Relaxed structures from a DFT study of the recoil ejection of H from the surface of β-Si3N4(0001) with 6.0 F and 6.0 NH per nm²

They can include metastable forms, forms that only their symmetry keeps from distorting, and reference structures, such as a clean host or a free molecule. Many lattices were held, and may come from another functional. Learned potentials proposed many of the starting structures, and made any amorphous part.

A slab (9 F, 27 H, 60 N and 45 Si atoms), relaxed in r2SCAN with the first 60 atoms held:
141
Lattice="13.1581 0 0 -6.5791 11.3953 0 0 0 22.3" pbc="T T F"
H 10.907 0.976 2
H 6.859 1.361 2
H 1.971 1.461 2
H 4.328 4.775 2
H 0.28 5.159 2
H 8.55 5.26 2
H -2.251 8.573 2
H 6.859 8.957 2
H 1.971 9.058 2
H 4.546 1.866 2.36
H -0.657 2.727 2.36
H 9.268 3.005 2.359
H -2.033 5.664 2.36
H 5.922 6.525 2.36
H 2.689 6.803 2.359
H 4.546 9.463 2.36
H -0.657 10.323 2.36
H -3.89 10.602 2.359
N 8.772 0 3.197
Si 10.487 0.212 3.197
Si 7.731 1.379 3.197
Si 1.52 2.207 3.197
N -0.203 2.392 3.197
N 4.609 2.426 3.197
N 8.752 2.779 3.197
N 2.193 3.798 3.197
Si 3.908 4.011 3.197
Si 1.152 5.177 3.197
Si 8.099 6.006 3.197
N -1.97 6.225 3.197
N 6.376 6.191 3.197
N 2.173 6.577 3.197
N -4.386 7.597 3.197
Si -2.672 7.809 3.197
Si 7.731 8.975 3.197
Si 1.52 9.804 3.197
N -0.203 9.989 3.197
N 4.609 10.023 3.197
N -4.406 10.375 3.197
N 4.386 0 4.649
N 10.985 1.02 4.649
N 1.97 1.372 4.649
N 6.782 1.406 4.649
Si 5.059 1.591 4.649
Si -1.152 2.42 4.649
Si 9.251 3.586 4.649
N -2.193 3.799 4.649
N 4.406 4.818 4.649
N 0.203 5.205 4.649
N 8.549 5.171 4.649
Si -1.52 5.389 4.649
Si 5.427 6.218 4.649
Si 2.672 7.384 4.649
N 4.386 7.597 4.649
N -2.173 8.617 4.649
N 1.97 8.969 4.649
N 6.782 9.003 4.649
Si 5.059 9.188 4.649
Si -1.152 10.017 4.649
Si -3.908 11.183 4.649
N 8.772 0 6.103
Si 10.489 0.202 6.091
Si 7.739 1.386 6.09
Si 1.51 2.211 6.091
N -0.219 2.385 6.105
N 4.623 2.416 6.105
N 8.753 2.796 6.104
N 2.193 3.798 6.103
Si 3.909 4 6.091
Si 1.159 5.184 6.09
Si 8.089 6.01 6.09
N -1.956 6.215 6.104
N 6.36 6.183 6.105
N 2.174 6.594 6.104
N -4.386 7.597 6.103
Si -2.669 7.799 6.09
Si 7.739 8.983 6.091
Si 1.51 9.808 6.09
N -0.219 9.982 6.104
N 4.623 10.013 6.104
N -4.404 10.393 6.105
N 10.949 1.028 7.536
N 1.995 1.399 7.536
N 6.793 1.371 7.536
N 4.37 4.827 7.536
N 0.214 5.17 7.536
N 8.574 5.198 7.536
N -2.209 8.625 7.536
N 1.995 8.996 7.536
N 6.793 8.968 7.536
Si 5.077 1.589 7.57
Si -1.162 2.406 7.57
Si 9.243 3.602 7.57
Si -1.503 5.387 7.57
Si 5.417 6.204 7.57
Si 2.664 7.4 7.57
Si 5.076 9.185 7.57
Si -1.162 10.003 7.57
Si -3.914 11.199 7.57
N 4.386 0 7.677
N -2.193 3.798 7.676
N 4.386 7.597 7.677
N -0.141 2.35 8.944
N 4.615 2.501 8.944
N 8.684 2.746 8.944
N 6.438 6.149 8.944
N -1.965 6.299 8.944
N 2.105 6.545 8.944
N -0.141 9.947 8.944
N 4.615 10.098 8.944
N -4.475 10.343 8.944
Si 10.465 0.229 8.98
Si 7.728 1.351 8.979
Si 1.546 2.219 8.98
Si 3.885 4.028 8.98
Si 1.149 5.149 8.979
Si 8.124 6.017 8.98
Si -2.694 7.826 8.98
Si 7.728 8.948 8.979
Si 1.546 9.815 8.98
N 8.773 0 9.135
N 2.193 3.798 9.135
N -4.386 7.597 9.135
H 4.643 1.978 9.814
H -0.608 2.59 9.813
H 9.123 3.032 9.814
H -1.939 5.775 9.814
H 5.971 6.391 9.813
H 2.547 6.829 9.813
H 4.64 9.573 9.813
H -0.609 10.185 9.814
H -4.035 10.629 9.814
F 10.923 1.074 10.263
F 6.771 1.324 10.264
F 2.047 1.398 10.263
F 4.343 4.872 10.263
F 0.192 5.122 10.264
F 8.625 5.197 10.263
F -2.236 8.67 10.263
F 6.771 8.922 10.264
F 2.047 8.996 10.263
